Relaxed structures from a DFT study of the reaction GeH3* → GeH2* + H* (decomposition of an adsorbed fragment; the group's H moves to a surface Si atom that is three or more bonds from its site, and its Ge atom bonds to a surface Si atom that is two bonds from its site) at the two atoms of one dimer (Si-GeH3 and Ge-H) on otherwise clean Si(001)-2×1

They can include metastable forms and reference structures, such as a clean host or a free molecule. Learned potentials proposed many of the starting structures, and made any amorphous part.

A slab (Ge2H36Si111), relaxed in r2SCAN+rVV10 with the first 64 atoms held:
149
Lattice="15.3748 0 0 0 15.3748 0 0 0 25" pbc="T T F"
H 1.922 0.789 6
H 5.766 0.789 6
H 9.609 0.789 6
H 13.453 0.789 6
H 1.922 3.055 6
H 5.766 3.055 6
H 9.609 3.055 6
H 13.453 3.055 6
H 1.922 4.633 6
H 5.766 4.633 6
H 9.609 4.633 6
H 13.453 4.633 6
H 1.922 6.899 6
H 5.766 6.899 6
H 9.609 6.899 6
H 13.453 6.899 6
H 1.922 8.476 6
H 5.766 8.476 6
H 9.609 8.476 6
H 13.453 8.476 6
H 1.922 10.742 6
H 5.766 10.742 6
H 9.609 10.742 6
H 13.453 10.742 6
H 1.922 12.32 6
H 5.766 12.32 6
H 9.609 12.32 6
H 13.453 12.32 6
H 1.922 14.586 6
H 5.766 14.586 6
H 9.609 14.586 6
H 13.453 14.586 6
Si 1.922 1.922 6.968
Si 5.766 1.922 6.968
Si 9.609 1.922 6.968
Si 13.453 1.922 6.968
Si 1.922 5.766 6.968
Si 5.766 5.766 6.968
Si 9.609 5.766 6.968
Si 13.453 5.766 6.968
Si 1.922 9.609 6.968
Si 5.766 9.609 6.968
Si 9.609 9.609 6.968
Si 13.453 9.609 6.968
Si 1.922 13.453 6.968
Si 5.766 13.453 6.968
Si 9.609 13.453 6.968
Si 13.453 13.453 6.968
Si 0 1.922 8.327
Si 3.844 1.922 8.327
Si 7.687 1.922 8.327
Si 11.531 1.922 8.327
Si 0 5.766 8.327
Si 3.844 5.766 8.327
Si 7.687 5.766 8.327
Si 11.531 5.766 8.327
Si 0 9.609 8.327
Si 3.844 9.609 8.327
Si 7.687 9.609 8.327
Si 11.531 9.609 8.327
Si 0 13.453 8.327
Si 3.844 13.453 8.327
Si 7.687 13.453 8.327
Si 11.531 13.453 8.327
Si 15.344 -0.001 9.692
Si 3.867 3.847 9.695
Si 7.629 3.848 9.696
Si 15.308 3.843 9.682
Si 11.526 3.851 9.703
Si 3.9 7.68 9.671
Si 7.668 7.683 9.676
Si 11.607 7.675 9.667
Si 15.363 7.685 9.684
Si 3.858 11.538 9.676
Si 7.635 11.533 9.676
Si 11.574 11.545 9.666
Si 15.322 11.535 9.677
Si 3.905 15.373 9.688
Si 7.669 15.373 9.694
Si 11.566 15.367 9.705
Si 1.944 0.001 10.939
Si 1.888 3.842 10.94
Si 1.956 7.686 10.94
Si 9.651 7.656 10.905
Si 1.897 11.532 10.941
Si 9.61 11.565 10.902
Si 9.563 3.872 10.998
Si 9.61 15.353 10.996
Si 13.418 3.838 11.141
Si 5.779 7.664 11.117
Si 13.485 7.684 11.133
Si 5.737 11.547 11.116
Si 13.443 11.545 11.13
Si 5.794 -0.001 11.153
Si 5.747 3.853 11.164
Si 13.462 15.368 11.157
Si 9.72 9.611 12.114
Si 1.914 1.922 12.269
Si 9.59 1.925 12.298
Si 1.917 5.764 12.267
Si 9.548 5.81 12.334
Si 1.946 9.609 12.267
Si 9.592 13.414 12.331
Si 1.912 13.455 12.267
Si 13.456 5.763 12.544
Si 5.75 9.606 12.464
Si 13.494 9.616 12.517
Si 5.762 1.922 12.564
Si 13.439 1.922 12.562
Si 5.776 5.778 12.586
Si 5.759 13.444 12.564
Si 13.428 13.447 12.574
Si 7.873 9.601 13.467
Si 11.45 9.639 13.7
Si 3.728 1.815 13.807
Si 11.411 1.813 13.828
Si 0.099 2.025 13.805
Si 7.78 2.024 13.837
Si 0.104 5.655 13.807
Si 11.422 5.803 13.788
Si 3.731 5.874 13.802
Si 3.769 9.502 13.8
Si 0.127 9.716 13.792
Si 0.098 13.341 13.805
Si 11.386 13.485 13.836
Si 3.726 13.565 13.799
Si 7.775 5.784 13.919
Si 7.753 13.335 13.888
Si 2.847 3.846 14.541
Si 0.997 7.685 14.533
Si 2.866 11.526 14.53
Si 0.983 15.37 14.539
Si 10.491 3.82 14.565
Si 8.683 15.371 14.588
Ge 10.777 7.761 15.015
Si 8.338 7.878 14.983
Si 8.425 11.303 14.986
Si 10.822 11.499 14.977
Si 10.902 15.349 15.236
Si 3.208 0 15.266
Si 0.622 3.84 15.265
Si 8.284 3.868 15.257
Si 3.223 7.69 15.258
Si 0.643 11.525 15.257
H 11.358 7.784 16.436
H 11.353 11.419 16.37
H 6.09 9.649 16.59
Ge 7.628 9.61 16.591
H 8.109 9.608 18.049
